Relaxed structures from a DFT study of O at the asymmetric 52.2° grain boundary (3 -4 0)/(2 -11 10) (Σ75) in fcc Ir

They can include metastable forms and reference structures, such as a clean host or a free molecule. Learned potentials proposed many of the starting structures, and made any amorphous part.

A form of the boundary (239 Ir and 4 O atoms), relaxed in r2SCAN:
243
Lattice="9.8028 0 -0.0031 2.2622 11.3109 -0.0042 2.9521 -0.4383 31.6785" pbc="T T T"
Ir 8.487 0.268 0.205
Ir 9.24 4.038 0.187
Ir 9.992 7.798 0.193
Ir 5.847 0.799 0.556
Ir 6.599 4.558 0.578
Ir 7.358 8.326 0.571
Ir 3.191 1.313 0.939
Ir 3.951 5.096 0.96
Ir 4.716 8.855 0.971
Ir 2.067 9.389 1.322
Ir 0.571 1.847 1.354
Ir 1.321 5.611 1.357
Ir 7.731 2.378 1.717
Ir 8.49 6.15 1.72
Ir 9.238 9.916 1.732
Ir 5.079 2.903 2.088
Ir 5.839 6.673 2.108
Ir 6.6 10.44 2.128
Ir 2.449 3.443 2.515
Ir 3.19 7.207 2.488
Ir 3.951 10.956 2.498
Ir 8.86 0.196 2.889
Ir 9.616 3.953 2.898
Ir 10.36 7.737 2.877
Ir 6.987 4.525 3.233
Ir 6.216 0.707 3.264
Ir 7.754 8.256 3.282
Ir 3.557 1.245 3.628
Ir 4.341 5.053 3.638
Ir 5.068 8.774 3.651
Ir 0.949 1.763 4.032
Ir 1.702 5.512 4.093
Ir 2.407 9.302 4.054
Ir 8.122 2.311 4.409
Ir 8.879 6.057 4.404
Ir 9.589 9.845 4.436
Ir 5.479 2.848 4.722
Ir 6.257 6.644 4.784
Ir 6.98 10.329 4.835
Ir 4.259 10.797 5.134
Ir 2.869 3.352 5.202
Ir 3.557 7.15 5.241
Ir 10.748 7.581 5.534
Ir 9.203 0.193 5.571
Ir 10.077 3.766 5.67
Ir 6.525 0.712 5.898
Ir 7.384 4.409 5.878
Ir 8.112 8.257 6.095
Ir 4.081 1.262 6.225
Ir 4.797 4.956 6.224
Ir 5.496 8.67 6.306
Ir 12.251 9.355 6.725
O 2.462 0.382 6.82
Ir 2.148 5.322 6.951
Ir 9.305 5.857 7.017
Ir 8.395 2.258 7.06
Ir 6.563 6.51 7.401
Ir 3.641 3.252 7.767
Ir 9.965 10.855 7.777
Ir 6.234 3.568 8.044
Ir 10.205 8.156 7.962
Ir 10.816 2.869 8.141
O 6.746 10.599 8.341
Ir 1.353 0.104 8.355
Ir 5.437 1.072 8.463
Ir 4.14 8.698 8.466
Ir 4.344 5.971 8.59
Ir 8.041 9.181 8.791
Ir 8.658 3.939 9.144
Ir 8.33 6.61 9.227
Ir 9.029 1.211 9.363
Ir 11.701 9.774 9.456
Ir 12.012 7.095 9.556
Ir 2.505 4.479 9.736
Ir 2.97 1.764 9.798
Ir 5.546 10.391 9.945
Ir 6.017 7.648 9.985
Ir 6.379 5.009 10.22
Ir 6.74 2.345 10.349
Ir 9.383 10.952 10.391
Ir 9.776 8.25 10.629
Ir 10.138 5.549 10.768
Ir 10.5 2.878 10.85
Ir 1.095 0.173 10.993
Ir 3.768 8.755 11.1
Ir 4.099 6.083 11.246
Ir 4.859 0.748 11.403
Ir 4.462 3.421 11.357
Ir 7.482 9.367 11.562
Ir 7.882 6.666 11.793
Ir 8.253 3.978 11.872
Ir 8.611 1.278 12.002
Ir 11.272 9.903 12.136
Ir 11.661 7.216 12.27
Ir 2.233 4.528 12.402
Ir 2.592 1.838 12.499
Ir 5.232 10.446 12.61
Ir 5.618 7.768 12.769
Ir 5.998 5.084 12.892
Ir 6.357 2.397 13.001
Ir 9.001 11.01 13.131
Ir 9.385 8.332 13.288
Ir 9.765 5.639 13.431
Ir 10.139 2.942 13.541
Ir 10.511 0.258 13.672
Ir 3.346 8.884 13.8
Ir 3.736 6.189 13.93
Ir 4.116 3.492 14.048
Ir 4.488 0.801 14.143
Ir 7.126 9.433 14.283
Ir 7.874 4.05 14.544
Ir 7.497 6.751 14.457
Ir 8.25 1.355 14.689
Ir 10.896 9.989 14.835
Ir 11.274 7.298 14.953
Ir 11.653 4.6 15.071
Ir 2.226 1.909 15.189
Ir 4.863 10.535 15.315
Ir 5.242 7.85 15.447
Ir 5.619 5.159 15.591
Ir 6 2.459 15.702
Ir 8.635 11.087 15.835
Ir 9.007 8.404 15.977
Ir 9.388 5.704 16.089
Ir 9.765 3.013 16.233
Ir 10.144 0.328 16.364
Ir 12.781 8.954 16.49
Ir 3.355 6.263 16.608
Ir 3.733 3.565 16.726
Ir 4.111 0.874 16.844
Ir 6.758 9.508 16.99
Ir 7.133 6.813 17.135
Ir 7.51 4.112 17.222
Ir 7.881 1.43 17.396
Ir 10.519 10.062 17.536
Ir 10.891 7.371 17.631
Ir 11.271 4.674 17.749
Ir 11.661 1.979 17.879
Ir 4.496 10.605 18.007
Ir 4.868 7.921 18.138
Ir 5.242 5.224 18.248
Ir 5.622 2.531 18.392
Ir 6.006 -0.147 18.549
Ir 8.651 8.466 18.678
Ir 9.009 5.779 18.787
Ir 9.389 3.095 18.911
Ir 9.775 0.417 19.069
Ir 12.415 9.025 19.18
Ir 12.774 6.335 19.277
Ir 3.346 3.647 19.409
Ir 3.735 0.959 19.544
Ir 6.397 9.585 19.678
Ir 6.754 6.885 19.807
Ir 7.125 4.197 19.886
Ir 7.525 1.496 20.117
Ir 10.546 7.442 20.322
Ir 10.149 10.115 20.277
Ir 10.908 4.78 20.433
Ir 11.239 2.108 20.579
Ir 13.912 10.689 20.686
Ir 4.507 7.985 20.829
Ir 4.869 5.314 20.912
Ir 5.231 2.613 21.05
Ir 5.624 -0.089 21.288
Ir 8.267 8.518 21.33
Ir 8.628 5.854 21.459
Ir 9.461 0.472 21.735
Ir 8.99 3.214 21.695
Ir 12.502 6.384 21.943
Ir 12.037 9.099 21.881
Ir 2.995 3.768 22.124
Ir 3.306 1.088 22.223
Ir 5.978 9.652 22.316
Ir 6.677 4.253 22.453
Ir 6.349 6.924 22.536
Ir 6.966 1.682 22.888
Ir 10.663 4.892 23.089
Ir 10.867 2.165 23.213
Ir 9.57 9.791 23.217
O 8.261 0.264 23.338
Ir 13.654 10.759 23.325
Ir 4.191 7.994 23.538
Ir 8.774 7.294 23.636
Ir 4.802 2.706 23.717
Ir 5.042 0.008 23.902
Ir 11.366 7.611 23.912
Ir 8.444 4.353 24.279
Ir 6.612 8.605 24.62
Ir 5.702 5.006 24.663
Ir 12.859 5.541 24.728
O 12.545 10.481 24.86
Ir 2.756 1.508 24.954
Ir 9.511 2.193 25.374
Ir 10.21 5.907 25.455
Ir 10.927 9.601 25.455
Ir 6.895 2.606 25.584
Ir 7.623 6.454 25.801
Ir 8.482 10.151 25.781
Ir 4.93 7.097 26.01
Ir 4.259 3.282 26.145
Ir 5.804 10.67 26.108
Ir 11.45 3.713 26.438
Ir 10.748 0.066 26.545
Ir 12.138 7.511 26.477
Ir 8.027 0.534 26.844
Ir 8.75 4.219 26.896
Ir 9.528 8.015 26.958
Ir 5.418 1.018 27.243
Ir 6.128 4.806 27.275
Ir 6.886 8.552 27.27
Ir 12.6 1.561 27.626
Ir 13.305 5.351 27.586
Ir 14.058 9.1 27.647
Ir 9.94 2.089 28.028
Ir 10.666 5.81 28.041
Ir 11.45 9.618 28.051
Ir 7.253 2.607 28.398
Ir 8.02 6.338 28.446
Ir 8.791 10.156 28.415
Ir 4.647 3.126 28.802
Ir 5.391 6.91 28.782
Ir 6.148 10.667 28.79
Ir 11.056 -0.093 29.181
Ir 11.817 3.656 29.191
Ir 12.558 7.42 29.164
Ir 8.407 0.423 29.551
Ir 9.168 4.19 29.571
Ir 9.928 7.96 29.591
Ir 5.769 0.947 29.947
Ir 6.517 4.713 29.96
Ir 7.277 8.485 29.963
Ir 13.686 5.252 30.322
Ir 14.436 9.016 30.325
Ir 12.94 1.474 30.357
Ir 10.291 2.008 30.708
Ir 11.056 5.767 30.719
Ir 11.816 9.55 30.74
Ir 7.649 2.537 31.108
Ir 8.408 6.305 31.101
Ir 9.16 10.064 31.124
Ir 5.015 3.065 31.487
Ir 5.767 6.825 31.492
Ir 6.521 10.594 31.474

The guest in the perfect crystal (144 Ir and 1 O atoms), relaxed in r2SCAN:
145
Lattice="14.1274 0 0 0.2616 14.1249 0 6.5404 -7.186 10.255" pbc="T T T"
Ir 0.002 0.004 0.002
Ir 9.156 12.656 0.146
Ir 11.772 13.39 0.074
Ir 6.543 11.921 0.217
Ir 3.924 11.183 0.287
Ir 12.824 9.714 0.431
Ir 1.309 10.45 0.36
Ir 10.206 8.974 0.492
Ir 7.597 8.247 0.573
Ir 2.359 6.765 0.713
Ir 4.993 7.556 0.668
Ir 13.822 6.063 0.811
Ir 8.636 4.554 0.928
Ir 11.236 5.293 0.858
Ir 6.016 3.816 1.004
Ir 14.908 2.343 1.144
Ir 12.286 1.605 1.214
Ir 9.679 0.868 1.284
Ir 3.444 2.945 1.31
Ir 4.447 -0.611 1.426
Ir 7.069 0.128 1.362
Ir 2.091 12.778 1.503
Ir 10.99 11.315 1.644
Ir 13.605 12.049 1.567
Ir 8.371 10.582 1.713
Ir 5.764 9.859 1.79
Ir 14.647 8.369 1.928
Ir 3.143 9.111 1.857
Ir 12.02 7.643 1.998
Ir 6.806 6.158 2.144
Ir 9.419 6.898 2.067
Ir 4.19 5.419 2.211
Ir 1.569 4.681 2.28
Ir 10.458 3.209 2.425
Ir 13.078 3.944 2.357
Ir 7.852 2.468 2.502
Ir 5.273 1.704 2.605
Ir 14.125 0.257 2.713
Ir 2.598 0.949 2.675
Ir 11.513 -0.473 2.781
Ir 6.283 -1.937 2.932
Ir 8.896 -1.208 2.855
Ir 3.925 11.441 2.995
Ir 12.822 9.97 3.134
Ir 15.437 10.703 3.066
Ir 10.194 9.239 3.192
Ir 7.586 8.499 3.278
Ir 2.358 7.021 3.417
Ir 4.974 7.768 3.352
Ir 13.864 6.292 3.49
Ir 8.634 4.811 3.633
Ir 11.248 5.547 3.559
Ir 6.024 4.079 3.707
Ir 14.905 2.605 3.848
Ir 3.408 3.343 3.838
Ir 12.295 1.865 3.918
Ir 9.68 1.126 3.99
Ir 4.448 -0.351 4.143
Ir 7.078 0.383 4.075
Ir 15.953 -1.093 4.217
Ir 10.728 -2.554 4.338
Ir 13.342 -1.815 4.274
Ir 8.37 10.838 4.413
Ir 5.754 10.101 4.488
Ir 14.655 8.627 4.628
Ir 17.267 9.362 4.561
Ir 12.038 7.886 4.69
Ir 6.802 6.418 4.843
Ir 9.416 7.147 4.761
Ir 4.188 5.68 4.925
Ir 13.087 4.219 5.05
Ir 15.708 4.937 4.986
Ir 10.465 3.469 5.126
Ir 7.85 2.721 5.201
Ir 16.732 1.265 5.349
Ir 5.238 1.996 5.286
Ir 14.127 0.527 5.416
Ir 11.515 -0.204 5.482
Ir 6.275 -1.686 5.628
Ir 8.905 -0.956 5.572
Ir 17.785 -2.426 5.701
Ir 12.564 -3.894 5.837
Ir 15.172 -3.169 5.777
Ir 10.206 9.486 5.852
Ir 7.581 8.756 5.981
Ir 16.483 7.284 6.126
Ir 4.969 8.017 6.054
Ir 13.881 6.536 6.184
Ir 8.629 5.058 6.328
Ir 11.251 5.801 6.26
Ir 6.021 4.339 6.413
Ir 17.53 3.601 6.502
Ir 12.305 2.146 6.612
Ir 14.91 2.87 6.553
Ir 9.685 1.398 6.693
Ir 18.561 -0.072 6.834
Ir 7.062 0.659 6.768
Ir 15.957 -0.817 6.906
Ir 13.347 -1.555 6.976
Ir 8.109 -3.032 7.125
Ir 10.732 -2.294 7.053
Ir 5.492 -3.767 7.19
Ir 17 -4.504 7.267
Ir 14.653 8.878 7.333
Ir 9.4 7.36 7.449
Ir 12.075 8.112 7.379
Ir 6.801 6.672 7.547
Ir 18.316 5.942 7.624
Ir 15.699 5.205 7.693
Ir 10.467 3.733 7.834
Ir 13.082 4.47 7.761
Ir 7.851 2.997 7.907
Ir 16.746 1.529 8.048
Ir 5.235 2.266 7.982
Ir 14.139 0.798 8.117
Ir 11.533 0.101 8.157
Ir 6.236 -1.394 8.299
Ir 8.9 -0.683 8.268
Ir 9.985 -4.548 8.411
Ir 17.777 -2.158 8.401
Ir 12.557 -3.632 8.544
Ir 15.176 -2.896 8.476
Ir 7.321 -5.107 8.688
Ir 18.826 -5.844 8.761
Ir 16.481 7.545 8.836
Ir 13.869 6.805 8.901
Ir 8.632 5.329 9.04
Ir 11.249 6.068 8.976
Ir 20.144 4.601 9.121
Ir 17.53 3.866 9.202
Ir 12.303 2.408 9.33
Ir 14.917 3.134 9.26
Ir 9.678 1.662 9.403
Ir 18.579 0.197 9.541
Ir 7.07 0.926 9.474
Ir 15.973 -0.544 9.614
Ir 10.904 -1.812 9.739
Ir 13.404 -1.272 9.685
Ir 7.846 -2.674 9.821
Ir 19.557 -3.518 9.904
O 9.679 -3.315 9.883
Ir 14.371 -4.978 10.045
Ir 16.983 -4.243 9.973
Ir 11.767 -5.717 10.117
Ir 9.158 -6.452 10.185

The guest in the perfect crystal (144 Ir and 1 O atoms), relaxed in r2SCAN:
145
Lattice="14.1274 0 0 0.2616 14.1249 0 6.5404 -7.186 10.255" pbc="T T T"
Ir 9.152 12.654 0.142
Ir 11.761 13.387 0.072
Ir 6.541 11.916 0.213
O 2.1 2.623 0.281
Ir 3.922 11.176 0.287
Ir 12.821 9.71 0.428
Ir 1.305 10.441 0.354
Ir 10.205 8.971 0.489
Ir 4.978 7.505 0.638
Ir 7.59 8.237 0.561
Ir 2.361 6.765 0.715
Ir 11.258 5.295 0.849
Ir 13.87 6.027 0.784
Ir 8.656 4.559 0.927
Ir 6.084 3.836 0.991
Ir 12.23 1.586 1.21
Ir 9.658 0.862 1.287
Ir 14.677 2.296 1.345
Ir 3.641 3.168 1.266
Ir 4.445 -0.607 1.426
Ir 7.054 0.127 1.351
Ir 2.086 12.782 1.496
Ir 10.986 11.307 1.639
Ir 13.597 12.041 1.566
Ir 8.372 10.573 1.704
Ir 3.138 9.098 1.848
Ir 5.754 9.839 1.779
Ir 14.655 8.365 1.922
Ir 12.043 7.629 1.987
Ir 6.816 6.169 2.135
Ir 9.424 6.897 2.056
Ir 4.215 5.47 2.235
Ir 1.574 4.678 2.286
Ir 10.456 3.214 2.424
Ir 13.042 3.978 2.38
Ir 7.858 2.47 2.496
Ir 2.613 1.005 2.641
Ir 5.274 1.713 2.601
Ir 14.098 0.222 2.741
Ir 8.887 -1.212 2.847
Ir 11.496 -0.482 2.781
Ir 6.269 -1.948 2.912
Ir 3.919 11.443 2.988
Ir 12.822 9.967 3.133
Ir 15.437 10.707 3.056
Ir 10.207 9.232 3.198
Ir 7.588 8.501 3.271
Ir 2.36 7.028 3.422
Ir 4.975 7.77 3.351
Ir 13.869 6.289 3.49
Ir 8.637 4.819 3.632
Ir 11.246 5.557 3.563
Ir 6.033 4.083 3.718
Ir 3.406 3.346 3.841
Ir 12.279 1.869 3.929
Ir 14.908 2.61 3.911
Ir 9.678 1.129 3.992
Ir 4.443 -0.342 4.133
Ir 7.068 0.391 4.063
Ir 15.95 -1.079 4.199
Ir 10.727 -2.553 4.336
Ir 13.338 -1.823 4.277
Ir 8.368 10.841 4.394
Ir 5.753 10.115 4.481
Ir 14.653 8.627 4.626
Ir 3.138 9.366 4.556
Ir 12.04 7.889 4.691
Ir 6.803 6.418 4.837
Ir 9.414 7.157 4.755
Ir 4.189 5.69 4.927
Ir 15.701 4.946 4.992
Ir 10.463 3.476 5.126
Ir 13.075 4.212 5.071
Ir 7.852 2.732 5.203
Ir 16.741 1.261 5.349
Ir 5.239 1.987 5.285
Ir 14.124 0.519 5.429
Ir 11.511 -0.212 5.483
Ir 6.276 -1.677 5.616
Ir 8.904 -0.948 5.551
Ir 17.783 -2.418 5.689
Ir 12.562 -3.902 5.839
Ir 15.173 -3.158 5.766
Ir 7.579 8.759 5.945
Ir 10.208 9.489 5.872
Ir 4.964 8.025 6.048
Ir 16.482 7.284 6.126
Ir 13.869 6.545 6.194
Ir 8.631 5.067 6.329
Ir 11.25 5.807 6.259
Ir 6.019 4.336 6.408
Ir 17.531 3.604 6.495
Ir 12.293 2.13 6.626
Ir 14.914 2.864 6.562
Ir 9.679 1.392 6.697
Ir 4.452 -0.081 6.838
Ir 7.066 0.651 6.761
Ir 15.962 -0.819 6.908
Ir 10.74 -2.279 7.038
Ir 13.345 -1.551 6.976
Ir 8.11 -3.025 7.079
Ir 5.48 -3.755 7.177
Ir 17.001 -4.496 7.259
Ir 14.655 8.884 7.33
Ir 9.416 7.405 7.437
Ir 12.047 8.136 7.396
Ir 6.792 6.663 7.539
Ir 18.311 5.935 7.624
Ir 15.695 5.204 7.693
Ir 10.462 3.728 7.83
Ir 13.079 4.468 7.766
Ir 7.85 2.994 7.906
Ir 16.744 1.522 8.045
Ir 5.234 2.26 7.98
Ir 14.128 0.787 8.119
Ir 11.515 0.056 8.184
Ir 6.278 -1.414 8.327
Ir 8.899 -0.679 8.256
Ir 17.791 -2.155 8.394
Ir 7.254 -5.137 8.546
Ir 10.011 -4.365 8.469
Ir 12.573 -3.63 8.537
Ir 15.178 -2.896 8.469
Ir 18.82 -5.847 8.752
Ir 16.477 7.545 8.827
Ir 13.866 6.803 8.896
Ir 8.631 5.325 9.038
Ir 11.251 6.062 8.968
Ir 6.015 4.592 9.111
Ir 17.528 3.863 9.196
Ir 12.294 2.389 9.33
Ir 14.911 3.127 9.263
Ir 9.684 1.656 9.399
Ir 18.575 0.181 9.539
Ir 7.066 0.922 9.471
Ir 15.963 -0.556 9.61
Ir 8.091 -2.7 9.717
Ir 13.355 -1.289 9.682
Ir 10.728 -2.044 9.756
Ir 19.63 -3.514 9.896
Ir 14.395 -4.974 10.039
Ir 16.998 -4.239 9.965
Ir 9.174 -6.537 10.085
Ir 11.762 -5.699 10.107
Ir 6.538 -7.173 10.249

The guest in the perfect crystal (144 Ir and 1 O atoms), relaxed in r2SCAN:
145
Lattice="14.1274 0 0 0.2616 14.1249 0 6.5404 -7.186 10.255" pbc="T T T"
Ir 14.125 -0.004 0.01
O 1.946 2.172 0.062
Ir 9.156 12.651 0.142
Ir 11.766 13.388 0.073
Ir 6.55 11.905 0.219
Ir 3.93 11.157 0.29
Ir 12.814 9.707 0.428
Ir 1.3 10.426 0.359
Ir 10.202 8.972 0.493
Ir 4.977 7.509 0.643
Ir 7.589 8.234 0.566
Ir 2.357 6.78 0.72
Ir 13.858 6.038 0.787
Ir 8.631 4.556 0.928
Ir 11.249 5.301 0.856
Ir 6.027 3.821 1
Ir 3.488 3.18 1.062
Ir 12.234 1.591 1.221
Ir 9.666 0.866 1.285
Ir 7.057 0.128 1.353
Ir 14.683 2.332 1.363
Ir 4.481 -0.645 1.456
Ir 2.074 12.727 1.534
Ir 10.984 11.307 1.638
Ir 13.595 12.036 1.572
Ir 8.373 10.571 1.715
Ir 5.759 9.833 1.786
Ir 14.65 8.366 1.929
Ir 3.141 9.1 1.855
Ir 12.032 7.633 1.994
Ir 6.804 6.161 2.137
Ir 9.416 6.896 2.067
Ir 4.192 5.427 2.215
Ir 1.565 4.677 2.265
Ir 10.447 3.217 2.425
Ir 13.034 3.992 2.378
Ir 7.845 2.473 2.49
Ir 2.607 0.992 2.634
Ir 5.231 1.733 2.566
Ir 14.1 0.214 2.746
Ir 8.888 -1.21 2.848
Ir 11.495 -0.482 2.783
Ir 6.282 -1.954 2.925
Ir 3.927 11.432 3.009
Ir 12.818 9.966 3.136
Ir 15.432 10.692 3.07
Ir 10.202 9.234 3.202
Ir 4.971 7.757 3.35
Ir 7.584 8.496 3.28
Ir 16.484 7.03 3.424
Ir 13.861 6.291 3.493
Ir 8.627 4.819 3.636
Ir 11.233 5.565 3.572
Ir 6.016 4.077 3.709
Ir 3.396 3.341 3.777
Ir 12.277 1.871 3.929
Ir 14.901 2.611 3.904
Ir 9.674 1.138 3.987
Ir 4.443 -0.345 4.132
Ir 7.057 0.401 4.056
Ir 15.951 -1.084 4.207
Ir 10.724 -2.553 4.339
Ir 13.335 -1.826 4.281
Ir 8.378 10.835 4.409
Ir 5.758 10.105 4.49
Ir 14.648 8.618 4.635
Ir 17.264 9.357 4.562
Ir 12.033 7.891 4.697
Ir 6.8 6.417 4.842
Ir 9.408 7.163 4.771
Ir 4.184 5.683 4.916
Ir 15.696 4.946 4.988
Ir 10.461 3.479 5.125
Ir 13.074 4.214 5.068
Ir 7.844 2.737 5.199
Ir 16.74 1.262 5.342
Ir 5.228 1.999 5.269
Ir 14.125 0.517 5.428
Ir 8.893 -0.936 5.54
Ir 11.508 -0.211 5.484
Ir 6.273 -1.682 5.615
Ir 17.788 -2.425 5.701
Ir 12.562 -3.903 5.841
Ir 15.174 -3.16 5.771
Ir 10.209 9.488 5.895
Ir 7.582 8.759 5.977
Ir 16.481 7.279 6.127
Ir 4.965 8.018 6.054
Ir 13.867 6.545 6.199
Ir 8.632 5.073 6.335
Ir 11.25 5.809 6.267
Ir 6.015 4.344 6.41
Ir 17.53 3.602 6.475
Ir 12.296 2.132 6.62
Ir 14.918 2.857 6.557
Ir 9.675 1.394 6.691
Ir 4.445 -0.075 6.831
Ir 7.057 0.653 6.754
Ir 15.962 -0.818 6.91
Ir 10.741 -2.265 7.027
Ir 13.347 -1.553 6.979
Ir 8.115 -2.998 7.094
Ir 5.485 -3.763 7.185
Ir 17.004 -4.497 7.265
Ir 14.658 8.888 7.337
Ir 12.045 8.142 7.401
Ir 9.422 7.425 7.494
Ir 18.311 5.939 7.623
Ir 6.801 6.673 7.55
Ir 15.698 5.201 7.691
Ir 10.464 3.719 7.826
Ir 13.097 4.452 7.761
Ir 7.843 2.988 7.901
Ir 16.744 1.522 8.045
Ir 5.231 2.259 7.975
Ir 14.129 0.788 8.121
Ir 8.901 -0.655 8.239
Ir 11.519 0.065 8.182
Ir 6.266 -1.41 8.322
Ir 17.791 -2.151 8.398
Ir 10.031 -4.298 8.504
Ir 12.578 -3.628 8.543
Ir 15.179 -2.892 8.474
Ir 7.297 -5.044 8.578
Ir 18.832 -5.844 8.764
Ir 16.485 7.546 8.829
Ir 11.294 6.033 8.945
Ir 13.873 6.802 8.899
Ir 8.618 5.279 9.022
Ir 20.141 4.592 9.114
Ir 17.528 3.863 9.185
Ir 12.298 2.387 9.329
Ir 14.915 3.125 9.267
Ir 9.682 1.657 9.399
Ir 18.57 0.185 9.539
Ir 7.058 0.922 9.468
Ir 15.962 -0.555 9.617
Ir 10.743 -1.994 9.739
Ir 13.353 -1.285 9.683
Ir 8.104 -2.612 9.775
Ir 19.63 -3.499 9.904
Ir 14.394 -4.973 10.04
Ir 16.997 -4.232 9.969
Ir 11.759 -5.709 10.105
Ir 9.259 -6.755 10.195

The guest in the perfect crystal (143 Ir and 1 O atoms), relaxed in r2SCAN:
144
Lattice="14.1274 0 0 0.2616 14.1249 0 6.5404 -7.186 10.255" pbc="T T T"
Ir 9.164 12.65 0.144
Ir 11.808 13.4 0.072
Ir 6.557 11.912 0.215
Ir 3.926 11.172 0.288
Ir 12.819 9.711 0.429
Ir 1.294 10.46 0.356
Ir 10.206 8.97 0.5
Ir 4.968 7.489 0.642
Ir 7.584 8.226 0.566
Ir 2.349 6.755 0.717
Ir 13.86 6.019 0.782
Ir 8.619 4.548 0.926
Ir 11.239 5.285 0.86
Ir 6.012 3.805 0.999
Ir 3.391 3.07 1.068
Ir 12.273 1.593 1.219
Ir 9.678 0.862 1.282
Ir 14.841 2.377 1.258
Ir 4.456 -0.621 1.438
Ir 7.062 0.128 1.357
Ir 2.087 12.758 1.506
Ir 10.993 11.309 1.635
Ir 13.616 12.073 1.553
Ir 8.371 10.565 1.712
Ir 3.134 9.095 1.848
Ir 5.757 9.83 1.78
Ir 14.645 8.362 1.924
Ir 12.031 7.624 1.997
Ir 9.414 6.889 2.066
Ir 4.174 5.411 2.21
Ir 6.797 6.15 2.15
Ir 15.693 4.681 2.285
Ir 10.456 3.207 2.429
Ir 13.066 3.954 2.361
Ir 7.84 2.466 2.494
Ir 2.599 0.979 2.64
Ir 5.223 1.729 2.567
Ir 14.114 0.243 2.723
Ir 8.895 -1.216 2.85
Ir 11.522 -0.479 2.759
Ir 6.281 -1.953 2.921
Ir 3.926 11.434 2.997
Ir 12.819 9.968 3.135
Ir 15.431 10.7 3.064
Ir 10.199 9.227 3.206
Ir 4.965 7.749 3.344
Ir 7.583 8.493 3.276
Ir 16.481 7.028 3.426
Ir 13.864 6.286 3.495
Ir 8.639 4.799 3.625
Ir 11.245 5.551 3.568
Ir 6.014 4.068 3.704
Ir 3.398 3.33 3.777
Ir 12.291 1.861 3.922
Ir 14.908 2.601 3.866
Ir 9.678 1.127 3.985
Ir 4.443 -0.352 4.136
Ir 7.062 0.387 4.059
Ir 15.948 -1.088 4.2
Ir 10.726 -2.558 4.342
Ir 13.339 -1.822 4.277
Ir 8.374 10.831 4.415
Ir 5.742 10.102 4.478
Ir 14.647 8.618 4.634
Ir 17.262 9.359 4.559
Ir 12.033 7.895 4.695
Ir 6.798 6.411 4.835
Ir 9.41 7.152 4.772
Ir 4.184 5.674 4.917
Ir 15.696 4.942 4.993
Ir 10.46 3.464 5.13
Ir 13.077 4.205 5.063
Ir 7.842 2.727 5.203
Ir 16.739 1.254 5.348
Ir 5.228 1.989 5.268
Ir 14.121 0.522 5.423
Ir 11.508 -0.22 5.486
Ir 6.277 -1.685 5.624
Ir 8.895 -0.95 5.55
Ir 17.786 -2.424 5.702
Ir 12.556 -3.9 5.847
Ir 15.177 -3.166 5.775
Ir 10.201 9.485 5.917
Ir 7.582 8.752 5.967
Ir 16.479 7.277 6.129
Ir 4.963 8.018 6.054
Ir 13.863 6.544 6.201
Ir 8.625 5.065 6.339
Ir 11.247 5.804 6.267
Ir 6.016 4.331 6.412
Ir 17.53 3.599 6.486
Ir 12.282 2.131 6.635
Ir 14.914 2.859 6.557
Ir 9.674 1.38 6.696
Ir 18.575 -0.072 6.843
Ir 7.061 0.646 6.766
Ir 15.957 -0.823 6.914
Ir 13.338 -1.563 6.982
Ir 8.106 -3.031 7.122
Ir 10.72 -2.297 7.052
Ir 5.479 -3.759 7.184
Ir 16.997 -4.502 7.262
Ir 14.645 8.882 7.34
Ir 12.027 8.144 7.407
Ir 6.789 6.657 7.539
Ir 9.404 7.393 7.482
Ir 18.328 5.94 7.641
Ir 15.697 5.199 7.697
Ir 10.468 3.722 7.834
Ir 13.084 4.462 7.765
Ir 7.845 2.991 7.907
Ir 19.36 2.259 7.98
Ir 14.124 0.78 8.108
Ir 16.74 1.517 8.052
Ir 11.506 0.041 8.196
Ir 6.274 -1.43 8.339
Ir 8.887 -0.695 8.259
Ir 17.783 -2.162 8.405
Ir 15.161 -2.901 8.479
Ir 7.254 -5.095 8.569
Ir 9.933 -4.378 8.623
Ir 12.552 -3.644 8.552
Ir 18.811 -5.855 8.76
Ir 16.48 7.541 8.834
Ir 13.866 6.805 8.903
Ir 8.628 5.31 9.039
Ir 11.257 6.058 8.967
Ir 6.031 4.628 9.129
Ir 17.534 3.863 9.193
Ir 12.298 2.381 9.334
Ir 14.912 3.12 9.265
Ir 9.676 1.649 9.402
Ir 18.57 0.176 9.547
Ir 7.06 0.915 9.475
Ir 15.954 -0.562 9.616
Ir 13.336 -1.298 9.687
Ir 8.105 -2.775 9.833
Ir 10.716 -2.04 9.76
Ir 19.602 -3.522 9.903
Ir 14.395 -4.983 10.045
Ir 17 -4.246 9.972
Ir 11.771 -5.716 10.115
Ir 9.249 -6.556 10.196
O 7.29 -6.264 10.169
